Relaxed structures from a DFT study of these cases:
- (ethylcyclopentadienyl)(pyrrolyl)ruthenium adsorbed on a full inhibitor layer of bis(dimethylamino)dimethylsilane (bound by SiMe2(NMe2)2 → SiC6H17N2* + ½ H2; 1.9 per nm²) on bare Ru(0001)
- the reaction Ru(EtCp)(NC4H4) → C11H12NRu* + H* (by C-H scission; Ru(EtCp)(NC4H4) = (ethylcyclopentadienyl)(pyrrolyl)ruthenium) at a full inhibitor layer of bis(dimethylamino)dimethylsilane (bound by SiMe2(NMe2)2 → SiC6H17N2* + ½ H2; 1.9 per nm²) on bare Ru(0001)
- the reaction Ru(EtCp)(NC4H4) → Ru(EtCp)* + NC4H4* (Ru(EtCp)(NC4H4) = (ethylcyclopentadienyl)(pyrrolyl)ruthenium) at a full inhibitor layer of bis(dimethylamino)dimethylsilane (bound by SiMe2(NMe2)2 → SiC6H17N2* + ½ H2; 1.9 per nm²) on bare Ru(0001)
- the reaction [C6H17N2Si]* + Ru(EtCp)(NC4H4) → EtCp* + [C6H17N2Si]Ru(NC4H4)* (Ru(EtCp)(NC4H4) = (ethylcyclopentadienyl)(pyrrolyl)ruthenium) at a full inhibitor layer of bis(dimethylamino)dimethylsilane (bound by SiMe2(NMe2)2 → SiC6H17N2* + ½ H2; 1.9 per nm²) on bare Ru(0001)
- (ethylcyclopentadienyl)(pyrrolyl)ruthenium adsorbed on a full inhibitor layer of bis(dimethylamino)dimethylsilane (bound by SiMe2(NMe2)2 → SiC6H17N2* + ½ H2; 1.9 per nm²), less one molecule per cell, on bare Ru(0001)
- the reaction Ru(EtCp)(NC4H4) → Ru(EtCp)* + NC4H4* (Ru(EtCp)(NC4H4) = (ethylcyclopentadienyl)(pyrrolyl)ruthenium) at a full inhibitor layer of bis(dimethylamino)dimethylsilane (bound by SiMe2(NMe2)2 → SiC6H17N2* + ½ H2; 1.9 per nm²), less one molecule per cell, on bare Ru(0001)

They can include metastable forms and reference structures, such as a clean host or a free molecule. Learned potentials proposed many of the starting structures, and made any amorphous part.

A slab (C29H64N7Ru101Si3), relaxed in r2SCAN+rVV10 with the first 50 atoms held:
204
Lattice="13.485 0 0 -6.7425 11.6784 0 0 0 30" pbc="T T F"
Ru 0 1.557 6
Ru 2.697 1.557 6
Ru 5.394 1.557 6
Ru 8.091 1.557 6
Ru 10.788 1.557 6
Ru -1.349 3.893 6
Ru 1.348 3.893 6
Ru 4.045 3.893 6
Ru 6.742 3.893 6
Ru 9.439 3.893 6
Ru -2.697 6.229 6
Ru 0 6.229 6
Ru 2.697 6.229 6
Ru 5.394 6.229 6
Ru 8.091 6.229 6
Ru -4.046 8.564 6
Ru -1.349 8.564 6
Ru 1.348 8.564 6
Ru 4.045 8.564 6
Ru 6.742 8.564 6
Ru -5.394 10.9 6
Ru -2.697 10.9 6
Ru 0 10.9 6
Ru 2.697 10.9 6
Ru 5.394 10.9 6
Ru 1.348 0.779 8.126
Ru 4.045 0.779 8.126
Ru 6.742 0.779 8.126
Ru 9.439 0.779 8.126
Ru 12.136 0.779 8.126
Ru 0 3.114 8.126
Ru 2.697 3.114 8.126
Ru 5.394 3.114 8.126
Ru 8.091 3.114 8.126
Ru 10.788 3.114 8.126
Ru -1.349 5.45 8.126
Ru 1.348 5.45 8.126
Ru 4.045 5.45 8.126
Ru 6.742 5.45 8.126
Ru 9.439 5.45 8.126
Ru -2.697 7.786 8.126
Ru 0 7.786 8.126
Ru 2.697 7.786 8.126
Ru 5.394 7.786 8.126
Ru 8.091 7.786 8.126
Ru -4.046 10.121 8.126
Ru -1.349 10.121 8.126
Ru 1.348 10.121 8.126
Ru 4.045 10.121 8.126
Ru 6.742 10.121 8.126
Ru 2.693 1.556 10.249
Ru 8.089 1.553 10.237
Ru -1.35 8.583 10.214
Ru 6.745 8.568 10.249
Ru -5.398 10.906 10.238
Ru 2.698 10.902 10.242
Ru 5.393 10.902 10.245
Ru -0.01 1.56 10.27
Ru 5.394 1.562 10.25
Ru 10.801 1.559 10.255
Ru -1.344 3.88 10.254
Ru 1.345 3.888 10.258
Ru 4.054 3.892 10.263
Ru 6.726 3.905 10.273
Ru 9.444 3.892 10.259
Ru -2.702 6.227 10.256
Ru 0.002 6.23 10.252
Ru 2.705 6.221 10.25
Ru 5.399 6.218 10.254
Ru 8.088 6.224 10.25
Ru -4.045 8.563 10.254
Ru 1.347 8.561 10.257
Ru 4.042 8.566 10.256
Ru -2.682 10.902 10.253
Ru -0.014 10.895 10.251
Ru 6.742 0.726 12.279
Ru 1.394 0.771 12.282
Ru 4.043 0.755 12.296
Ru 9.405 0.758 12.266
Ru 2.687 3.084 12.278
Ru 8.097 3.111 12.266
Ru -1.357 5.439 12.279
Ru 1.35 5.474 12.274
Ru 9.444 5.47 12.285
Ru -2.708 7.787 12.329
Ru 0 7.786 12.318
Ru 2.684 7.796 12.292
Ru 5.383 7.825 12.275
Ru 8.119 7.82 12.276
Ru -4.084 10.147 12.289
Ru 1.381 10.134 12.294
Ru 4.023 10.088 12.285
Ru 6.764 10.098 12.28
Ru 12.133 0.729 12.374
Ru 0.019 3.125 12.396
Ru 5.39 3.098 12.372
Ru 10.744 3.116 12.357
Ru 4.012 5.461 12.358
Ru 6.776 5.501 12.387
Ru -1.345 10.115 12.418
C -1.374 8.654 14.001
H -0.497 7.873 14.127
H -2.318 7.97 14.159
H 7.696 3.172 14.422
C 10.48 3.039 14.501
C 3.829 5.526 14.516
H 5.479 7.555 14.484
N 12.101 0.56 14.643
H 7.007 1.549 14.62
N 5.6 3.103 14.631
H -1.238 5.053 14.615
H 0.702 0.154 14.714
N -0.093 3.249 14.692
N 6.746 5.825 14.681
H 7.224 7.885 14.665
H 4.157 10.5 14.705
H 9.985 0.332 14.799
H 9.604 2.461 14.814
H 0.514 5.271 14.806
H -3.703 10.022 14.777
H 4.743 1.19 14.872
H 10.359 4.049 14.906
H 2.953 4.976 14.866
H 8.785 6.266 14.932
H 3.688 6.557 14.863
H 1.919 9.089 14.88
H 6.403 10.429 14.861
H 0.979 11.353 14.918
C 6.933 2.587 14.951
H 1.949 3.511 14.974
C 6.403 7.232 14.99
H 1.441 1.838 15.1
H 3.617 2.535 15.084
C -0.339 4.649 15.101
C 4.157 11.516 15.131
Si 11.97 2.269 15.189
Si 5.357 4.801 15.186
C 6.514 11.482 15.159
C 4.629 2.2 15.286
H 8.38 4.591 15.303
C 1.163 2.858 15.351
C 8.03 5.611 15.386
Si -1.182 9.157 15.814
C -3.665 10.41 15.802
H -4.012 11.452 15.762
C 1.562 8.96 15.92
H 7.156 2.628 16.03
C 0.679 11.175 15.967
H 6.259 7.372 16.071
H 1.352 7.897 16.061
H 6.536 0.097 16.171
H -0.47 4.725 16.19
N 0.39 9.774 16.193
H 4.151 11.434 16.227
N -2.323 10.344 16.329
H 6.573 11.535 16.256
H 4.803 2.159 16.37
H 1.099 2.977 16.443
H 7.933 5.868 16.45
H -4.387 9.837 16.411
H -2.283 7.04 16.526
H 2.378 9.245 16.595
H 1.497 11.512 16.616
H -0.536 6.902 16.721
C -1.382 7.585 16.825
C 11.979 2.206 17.074
C 5.421 4.71 17.069
H 4 7.899 17.074
H 11.089 1.668 17.414
H 4.481 4.302 17.448
H 6.051 9.615 17.382
H -0.634 1.715 17.514
H -1.564 3.216 17.49
H 6.234 4.094 17.463
H 5.529 5.709 17.499
H 2.452 6.139 17.538
H 4.176 0.202 17.742
C -2.253 10.829 17.694
H -1.474 7.831 17.887
C 4.523 8.098 17.998
H -1.232 10.763 18.076
C 5.617 9.005 18.159
H 1.274 10.141 18.407
H -2.91 10.261 18.372
C 2.087 6.37 18.543
H 1.566 7.328 18.496
N 2.943 11.461 18.715
H 1.365 5.599 18.817
C 2.005 10.523 19.11
C 4.242 7.491 19.263
Ru 3.967 9.648 19.416
C 3.232 6.424 19.547
C 6.025 8.964 19.525
H 3.751 5.458 19.559
C 10.43 0.07 19.844
H 11.224 0.801 19.804
H 6.826 9.536 19.967
C 5.171 8.041 20.206
C 2.139 10.217 20.494
H 2.84 6.572 20.557
C 3.225 11.008 20.968
H 1.533 9.532 21.065
H 5.217 7.789 21.256
H 3.615 11.047 21.973

A slab (C29H64N7Ru101Si3), relaxed in r2SCAN+rVV10 with the first 50 atoms held:
204
Lattice="13.485 0 0 -6.7425 11.6784 0 0 0 30" pbc="T T F"
Ru 0 1.557 6
Ru 2.697 1.557 6
Ru 5.394 1.557 6
Ru 8.091 1.557 6
Ru 10.788 1.557 6
Ru -1.349 3.893 6
Ru 1.348 3.893 6
Ru 4.045 3.893 6
Ru 6.742 3.893 6
Ru 9.439 3.893 6
Ru -2.697 6.229 6
Ru 0 6.229 6
Ru 2.697 6.229 6
Ru 5.394 6.229 6
Ru 8.091 6.229 6
Ru -4.046 8.564 6
Ru -1.349 8.564 6
Ru 1.348 8.564 6
Ru 4.045 8.564 6
Ru 6.742 8.564 6
Ru -5.394 10.9 6
Ru -2.697 10.9 6
Ru 0 10.9 6
Ru 2.697 10.9 6
Ru 5.394 10.9 6
Ru 1.348 0.779 8.126
Ru 4.045 0.779 8.126
Ru 6.742 0.779 8.126
Ru 9.439 0.779 8.126
Ru 12.136 0.779 8.126
Ru 0 3.114 8.126
Ru 2.697 3.114 8.126
Ru 5.394 3.114 8.126
Ru 8.091 3.114 8.126
Ru 10.788 3.114 8.126
Ru -1.349 5.45 8.126
Ru 1.348 5.45 8.126
Ru 4.045 5.45 8.126
Ru 6.742 5.45 8.126
Ru 9.439 5.45 8.126
Ru -2.697 7.786 8.126
Ru 0 7.786 8.126
Ru 2.697 7.786 8.126
Ru 5.394 7.786 8.126
Ru 8.091 7.786 8.126
Ru -4.046 10.121 8.126
Ru -1.349 10.121 8.126
Ru 1.348 10.121 8.126
Ru 4.045 10.121 8.126
Ru 6.742 10.121 8.126
Ru 2.694 1.556 10.249
Ru 8.089 1.553 10.237
Ru -1.35 8.583 10.215
Ru 6.745 8.568 10.249
Ru -5.397 10.906 10.238
Ru 2.698 10.901 10.242
Ru 5.393 10.902 10.245
Ru -0.01 1.56 10.269
Ru 5.394 1.562 10.25
Ru 10.801 1.559 10.255
Ru -1.345 3.88 10.254
Ru 1.345 3.888 10.257
Ru 4.055 3.892 10.263
Ru 6.726 3.905 10.273
Ru 9.444 3.891 10.26
Ru -2.702 6.226 10.256
Ru 0.002 6.23 10.253
Ru 2.705 6.221 10.251
Ru 5.399 6.218 10.254
Ru 8.088 6.224 10.25
Ru -4.045 8.563 10.254
Ru 1.348 8.561 10.257
Ru 4.042 8.566 10.256
Ru -2.682 10.902 10.253
Ru -0.014 10.895 10.251
Ru 6.742 0.725 12.279
Ru 1.394 0.77 12.281
Ru 4.044 0.755 12.296
Ru 9.404 0.758 12.266
Ru 2.688 3.084 12.277
Ru 8.097 3.11 12.267
Ru -1.357 5.439 12.278
Ru 1.35 5.473 12.274
Ru 9.444 5.47 12.285
Ru -2.708 7.786 12.329
Ru 0 7.785 12.318
Ru 2.684 7.796 12.292
Ru 5.383 7.825 12.276
Ru 8.119 7.82 12.276
Ru -4.084 10.147 12.289
Ru 1.382 10.134 12.294
Ru 4.023 10.088 12.285
Ru 6.764 10.098 12.28
Ru 12.132 0.729 12.373
Ru 0.019 3.124 12.394
Ru 5.39 3.097 12.373
Ru 10.745 3.117 12.358
Ru 4.012 5.46 12.359
Ru 6.776 5.501 12.387
Ru -1.345 10.114 12.419
C -1.374 8.652 14.002
H -0.496 7.871 14.126
H -2.317 7.966 14.159
H 7.702 3.185 14.415
C 10.488 3.052 14.503
C 3.828 5.519 14.516
H 5.47 7.55 14.481
N 12.095 0.564 14.642
H 7.026 1.557 14.62
N 5.608 3.102 14.632
H -1.216 5.056 14.624
H 0.692 0.14 14.715
N -0.083 3.244 14.689
N 6.745 5.826 14.68
H 7.214 7.888 14.661
H 4.138 10.512 14.71
H 9.976 0.351 14.791
H 9.609 2.482 14.821
H 0.538 5.263 14.801
H -3.71 10.014 14.784
H 4.755 1.186 14.874
C 6.945 2.595 14.949
H 10.376 4.064 14.904
H 2.955 4.963 14.865
H 8.781 6.278 14.932
H 3.681 6.548 14.867
H 1.911 9.064 14.886
H 6.381 10.424 14.859
H 0.976 11.345 14.908
H 1.963 3.484 14.955
C 6.397 7.232 14.987
H 1.438 1.818 15.089
H 3.629 2.528 15.103
C -0.316 4.645 15.102
C 4.144 11.531 15.13
Si 11.975 2.273 15.189
Si 5.359 4.799 15.186
C 6.5 11.476 15.158
C 4.644 2.194 15.293
C 1.172 2.841 15.34
H 8.387 4.601 15.303
C 8.03 5.619 15.386
Si -1.181 9.15 15.816
C -3.67 10.4 15.81
H -4.014 11.444 15.772
C 1.564 8.963 15.932
H 7.173 2.642 16.026
C 0.671 11.175 15.956
H 6.523 0.093 16.149
H 6.251 7.373 16.067
H 1.365 7.903 16.11
H -0.436 4.72 16.192
N 0.388 9.774 16.194
H 4.132 11.456 16.226
N -2.328 10.329 16.337
H 6.56 11.528 16.255
H 4.828 2.148 16.376
H 1.117 2.963 16.432
H 7.93 5.875 16.449
H -4.394 9.829 16.418
H -2.271 7.03 16.539
H 2.384 9.276 16.591
H 1.483 11.523 16.608
H -0.523 6.894 16.713
C -1.367 7.576 16.827
C 11.99 2.209 17.074
C 5.422 4.712 17.069
H 3.971 7.876 17.09
H 6.009 9.615 17.329
H 11.093 1.685 17.418
H 4.484 4.297 17.448
H -0.63 1.703 17.51
H -1.535 3.219 17.49
H 6.239 4.102 17.465
H 5.523 5.712 17.497
H 2.445 6.116 17.607
C -2.257 10.806 17.704
H 4.175 0.18 17.758
H -1.448 7.822 17.89
C 4.51 8.095 17.999
C 5.597 9.014 18.124
H -1.236 10.737 18.085
H -2.915 10.236 18.379
H 1.269 10.155 18.396
C 2.103 6.361 18.617
H 1.579 7.318 18.568
N 2.931 11.476 18.73
H 1.388 5.593 18.918
C 1.996 10.529 19.106
C 4.265 7.501 19.277
Ru 3.964 9.659 19.412
C 6.037 8.995 19.48
H 3.797 5.467 19.6
C 3.27 6.43 19.593
H 11.19 0.819 19.846
C 10.407 0.077 19.868
H 6.846 9.576 19.893
C 5.209 8.073 20.192
C 2.122 10.206 20.486
H 2.902 6.582 20.612
H 1.513 9.513 21.044
C 3.199 10.996 20.979
H 5.289 7.827 21.24
H 3.576 11.029 21.988

A slab (C29H64N7Ru101Si3), relaxed in r2SCAN+rVV10 with the first 50 atoms held:
204
Lattice="13.485 0 0 -6.7425 11.6784 0 0 0 30" pbc="T T F"
Ru 0 1.557 6
Ru 2.697 1.557 6
Ru 5.394 1.557 6
Ru 8.091 1.557 6
Ru 10.788 1.557 6
Ru -1.349 3.893 6
Ru 1.348 3.893 6
Ru 4.045 3.893 6
Ru 6.742 3.893 6
Ru 9.439 3.893 6
Ru -2.697 6.229 6
Ru 0 6.229 6
Ru 2.697 6.229 6
Ru 5.394 6.229 6
Ru 8.091 6.229 6
Ru -4.046 8.564 6
Ru -1.349 8.564 6
Ru 1.348 8.564 6
Ru 4.045 8.564 6
Ru 6.742 8.564 6
Ru -5.394 10.9 6
Ru -2.697 10.9 6
Ru 0 10.9 6
Ru 2.697 10.9 6
Ru 5.394 10.9 6
Ru 1.348 0.779 8.126
Ru 4.045 0.779 8.126
Ru 6.742 0.779 8.126
Ru 9.439 0.779 8.126
Ru 12.136 0.779 8.126
Ru 0 3.114 8.126
Ru 2.697 3.114 8.126
Ru 5.394 3.114 8.126
Ru 8.091 3.114 8.126
Ru 10.788 3.114 8.126
Ru -1.349 5.45 8.126
Ru 1.348 5.45 8.126
Ru 4.045 5.45 8.126
Ru 6.742 5.45 8.126
Ru 9.439 5.45 8.126
Ru -2.697 7.786 8.126
Ru 0 7.786 8.126
Ru 2.697 7.786 8.126
Ru 5.394 7.786 8.126
Ru 8.091 7.786 8.126
Ru -4.046 10.121 8.126
Ru -1.349 10.121 8.126
Ru 1.348 10.121 8.126
Ru 4.045 10.121 8.126
Ru 6.742 10.121 8.126
Ru 2.7 1.552 10.229
Ru -1.366 3.892 10.228
Ru 1.353 3.887 10.245
Ru 9.446 3.892 10.233
Ru 2.704 6.22 10.246
Ru 8.091 6.23 10.25
Ru -1.357 8.576 10.238
Ru 1.351 8.568 10.246
Ru 4.049 8.561 10.226
Ru 6.737 8.561 10.241
Ru -5.388 10.897 10.239
Ru -2.706 10.897 10.245
Ru 2.688 10.911 10.233
Ru -0.011 1.554 10.259
Ru 5.393 1.552 10.276
Ru 8.087 1.559 10.253
Ru 10.783 1.567 10.259
Ru 4.058 3.891 10.263
Ru 6.737 3.899 10.262
Ru -2.691 6.236 10.264
Ru -0.002 6.226 10.251
Ru 5.396 6.215 10.256
Ru -4.043 8.587 10.267
Ru -0.02 10.886 10.255
Ru 5.379 10.899 10.252
Ru 4.052 0.758 12.272
Ru 6.755 0.766 12.29
Ru 9.448 0.798 12.286
Ru 12.103 0.78 12.301
Ru -0.016 3.15 12.304
Ru 2.685 3.113 12.276
Ru 8.132 3.089 12.267
Ru -1.353 5.457 12.337
Ru 1.368 5.461 12.274
Ru 4.036 5.463 12.341
Ru 6.795 5.468 12.348
Ru 9.462 5.487 12.265
Ru 0.006 7.744 12.268
Ru -2.684 7.796 12.306
Ru 2.698 7.778 12.27
Ru 5.391 7.83 12.297
Ru 8.132 7.772 12.273
Ru 1.348 10.11 12.31
Ru 4.014 10.084 12.32
Ru 1.326 0.833 12.371
Ru 5.416 3.089 12.373
Ru 10.817 3.144 12.384
Ru -1.278 10.108 12.401
Ru 6.664 10.075 12.393
Ru -4.069 10.133 12.453
C -1.485 3.826 14.099
H -0.444 3.329 14.182
H -1.232 4.958 14.192
H 1.02 9.732 14.214
C -0.02 10.214 14.227
C 0.403 0.279 14.327
N 7.097 10.532 14.34
C 1.738 0.714 14.507
H 3.219 3.31 14.549
H 8.142 3.592 14.504
C 4.102 5.705 14.478
Ru 5.229 9.711 14.543
C -5.043 10.065 14.459
C -4.167 11.192 14.547
H 0.168 11.255 14.542
H 9.169 1.928 14.607
H 9.136 5.05 14.579
N 7.068 5.422 14.586
H 4.265 6.77 14.638
H 0.953 7.443 14.61
H -0.468 0.814 14.692
H 3.849 1.646 14.702
N 5.336 3.073 14.666
H 8.329 7.082 14.705
H -2.953 9.036 14.83
H 6.605 7.478 14.91
H 10.61 1.027 14.979
H 1.958 1.642 15
H 7.212 2.116 15.015
C 3.971 2.673 15.035
C 8.212 4.585 14.955
H 3.151 5.436 14.95
H -2.022 7.584 15.032
H -4.903 9.117 14.953
H -3.195 11.162 15.019
H 5.793 1.087 15.152
Si 5.5 4.784 15.165
C 7.379 6.748 15.153
H 2.84 8.146 15.218
H 2.669 10.784 15.28
C 9.785 1.567 15.449
C 6.186 2.086 15.357
H 0.924 4.038 15.523
C -2.303 8.52 15.531
H -0.016 6.401 15.639
C 0.774 7.165 15.66
C 3.559 8.804 15.667
C 3.468 10.215 15.716
Si -0.714 9.435 15.809
Si -1.932 3.657 15.939
H 9.183 0.86 16.021
H 8.306 4.488 16.043
H -2.974 5.913 15.982
H 1.685 6.676 16.025
H 3.813 2.706 16.125
H 7.524 6.682 16.243
N 10.236 2.619 16.328
C 4.765 8.423 16.327
H 6.15 2.242 16.441
H -2.841 8.266 16.449
C 4.617 10.713 16.419
H 5.104 7.415 16.487
N 0.449 8.317 16.467
H 11.59 0.069 16.628
C 0.77 3.724 16.559
N -0.495 3.026 16.725
C -2.365 5.328 16.67
H 1.597 3.058 16.837
C 5.411 9.588 16.807
H -1.476 5.918 16.891
H 7.45 9.015 16.995
N -0.936 10.658 17.011
H -6.076 11.559 16.971
C 5.61 4.754 17.054
H 0.848 4.62 17.198
H -3.018 10.491 17.18
H 1.138 10.918 17.179
H 8.432 2.879 17.42
H 6.487 4.226 17.436
H 6.935 0.703 17.521
H 4.726 4.271 17.478
H 5.64 5.76 17.475
H 4.359 0.418 17.558
C 9.501 2.665 17.575
H -2.927 5.237 17.602
C 6.707 9.588 17.561
C -2.183 11.017 17.642
C 0.213 11.289 17.625
C 0.491 8.005 17.882
C -6.237 10.972 17.879
H 9.558 1.702 18.102
C -0.648 2.632 18.117
H -0.145 7.146 18.15
H 11.971 1.982 18.241
H 9.896 3.427 18.245
H 1.518 7.754 18.181
H 0.238 2.081 18.445
H -5.287 10.902 18.411
H 0.161 8.856 18.476
H 6.554 9.032 18.494
H 6.55 11.52 18.512
H -2.178 10.771 18.716
H 0.26 11.074 18.704
H -0.761 3.496 18.796

A slab (C29H64N7Ru101Si3), relaxed in r2SCAN+rVV10 with the first 50 atoms held:
204
Lattice="13.485 0 0 -6.7425 11.6784 0 0 0 30" pbc="T T F"
Ru 0 1.557 6
Ru 2.697 1.557 6
Ru 5.394 1.557 6
Ru 8.091 1.557 6
Ru 10.788 1.557 6
Ru -1.349 3.893 6
Ru 1.348 3.893 6
Ru 4.045 3.893 6
Ru 6.742 3.893 6
Ru 9.439 3.893 6
Ru -2.697 6.229 6
Ru 0 6.229 6
Ru 2.697 6.229 6
Ru 5.394 6.229 6
Ru 8.091 6.229 6
Ru -4.046 8.564 6
Ru -1.349 8.564 6
Ru 1.348 8.564 6
Ru 4.045 8.564 6
Ru 6.742 8.564 6
Ru -5.394 10.9 6
Ru -2.697 10.9 6
Ru 0 10.9 6
Ru 2.697 10.9 6
Ru 5.394 10.9 6
Ru 1.348 0.779 8.126
Ru 4.045 0.779 8.126
Ru 6.742 0.779 8.126
Ru 9.439 0.779 8.126
Ru 12.136 0.779 8.126
Ru 0 3.114 8.126
Ru 2.697 3.114 8.126
Ru 5.394 3.114 8.126
Ru 8.091 3.114 8.126
Ru 10.788 3.114 8.126
Ru -1.349 5.45 8.126
Ru 1.348 5.45 8.126
Ru 4.045 5.45 8.126
Ru 6.742 5.45 8.126
Ru 9.439 5.45 8.126
Ru -2.697 7.786 8.126
Ru 0 7.786 8.126
Ru 2.697 7.786 8.126
Ru 5.394 7.786 8.126
Ru 8.091 7.786 8.126
Ru -4.046 10.121 8.126
Ru -1.349 10.121 8.126
Ru 1.348 10.121 8.126
Ru 4.045 10.121 8.126
Ru 6.742 10.121 8.126
Ru -0.007 1.569 10.249
Ru 2.7 1.558 10.234
Ru 8.094 1.561 10.243
Ru -1.365 3.887 10.246
Ru 9.44 3.884 10.244
Ru 2.706 6.223 10.23
Ru 8.083 6.227 10.247
Ru -1.361 8.576 10.245
Ru 1.366 8.562 10.233
Ru 6.74 8.558 10.239
Ru -5.387 10.899 10.234
Ru -2.696 10.898 10.234
Ru 5.401 10.909 10.23
Ru 5.399 1.549 10.254
Ru 10.785 1.567 10.256
Ru 1.35 3.891 10.252
Ru 4.06 3.89 10.259
Ru 6.736 3.892 10.254
Ru -2.693 6.225 10.27
Ru 0 6.225 10.26
Ru 5.384 6.229 10.269
Ru -4.043 8.569 10.257
Ru 4.042 8.552 10.263
Ru -0.019 10.893 10.276
Ru 2.698 10.898 10.259
Ru 4.078 0.745 12.26
Ru 1.359 0.817 12.325
Ru 6.769 0.767 12.285
Ru 9.449 0.799 12.299
Ru 12.109 0.785 12.287
Ru 2.68 3.11 12.265
Ru 8.134 3.083 12.273
Ru -0.006 3.151 12.323
Ru -1.35 5.422 12.322
Ru 1.364 5.471 12.284
Ru 6.751 5.456 12.349
Ru 9.426 5.463 12.269
Ru -2.73 7.767 12.326
Ru 0.018 7.798 12.292
Ru 5.429 7.782 12.347
Ru 8.086 7.755 12.261
Ru 6.729 10.112 12.286
Ru 1.37 10.154 12.307
Ru 4.058 10.259 12.328
Ru 5.413 3.056 12.351
Ru 10.797 3.131 12.427
Ru 4.009 5.424 12.354
Ru 2.647 7.724 12.402
Ru -4.056 10.148 12.373
Ru -1.29 10.085 12.38
H 0.348 8.288 14.082
C -0.254 9.285 14.137
C -1.596 3.824 14.186
H -1.352 4.95 14.231
H -3.115 8.548 14.241
Ru 3.716 8.79 14.204
C 0.31 0.049 14.324
H -0.562 3.34 14.254
N 6.996 10.34 14.337
C -5.161 9.91 14.409
H 0.578 9.957 14.444
C 1.646 0.52 14.478
C 3.862 5.323 14.497
H -2.295 6.96 14.525
C -4.256 10.998 14.521
H 12.906 0.635 14.565
H 4.109 1.204 14.612
N 5.394 2.848 14.608
H 8.32 3.819 14.593
N 6.845 5.376 14.585
H 3.279 2.781 14.671
H 8.938 5.456 14.721
H 7.67 7.281 14.746
H 6.281 0.956 14.811
H 7.435 2.285 14.767
H 2.952 4.821 14.847
H 3.779 6.364 14.829
H -4.975 8.909 14.758
H 5.908 7.261 14.939
H 1.882 1.449 14.962
C 4.139 2.215 15.035
C 8.116 4.793 15.033
H 0.338 6.4 15.035
C -2.676 7.875 15.01
H -3.287 10.935 14.999
H 10.299 1.246 15.102
C 6.461 1.991 15.141
Si 5.359 4.549 15.155
C 6.832 6.723 15.175
H 2.279 10.978 15.262
H 0.883 3.5 15.62
H 4.927 11.245 15.62
H -3.469 7.566 15.689
Si -1.196 8.769 15.677
C 2.946 10.231 15.658
H 8.74 1.205 15.932
C 4.345 10.376 15.854
Si -2.067 3.649 16.039
C 9.802 1.439 16.059
H 4.081 2.123 16.131
H 8.141 4.707 16.125
C 0.503 6.532 16.11
C 2.577 8.932 16.107
H 6.462 2.004 16.239
H 1.569 8.566 16.156
H 1.588 6.61 16.261
H 6.973 6.66 16.26
H 6.952 8.853 16.296
N 9.968 2.807 16.461
C 4.846 9.202 16.454
C 0.665 3.099 16.614
H 0.176 5.622 16.619
H -1.746 6.107 16.62
N -0.213 7.684 16.628
C 3.759 8.293 16.568
H 0.213 11.008 16.615
N -1.673 10.079 16.695
H 10.188 0.744 16.815
H 1.28 2.203 16.765
N -0.738 2.759 16.763
H 10.081 5.596 16.829
C -2.366 5.274 16.927
C 5.43 4.523 17.039
H 3.816 7.301 16.996
H -3.631 9.4 17.047
C 6.205 9.058 17.061
H 6.771 11.148 17.098
C -0.676 10.973 17.249
H 5.663 0.311 17.327
H 1.001 3.841 17.357
H 4.573 3.966 17.429
H 5.341 5.539 17.431
H 8.155 2.809 17.503
H 6.334 4.085 17.468
C -2.89 10.07 17.483
H -3.335 11.074 17.513
C 9.213 3.043 17.676
H 6.196 8.206 17.748
C 6.639 10.322 17.801
H 9.28 4.073 18.016
H -2.178 5.107 17.993
C -0.968 2.25 18.108
C -0.087 7.775 18.068
H 11.533 1.791 18.19
H -0.224 1.482 18.344
H 7.59 10.163 18.314
H -0.354 10.674 18.258
H 0.95 7.99 18.368
H 9.542 2.394 18.504
H -0.379 6.828 18.543
H -0.727 8.559 18.466
H -2.712 9.757 18.524
H 5.895 10.625 18.541
H -0.883 3.033 18.881
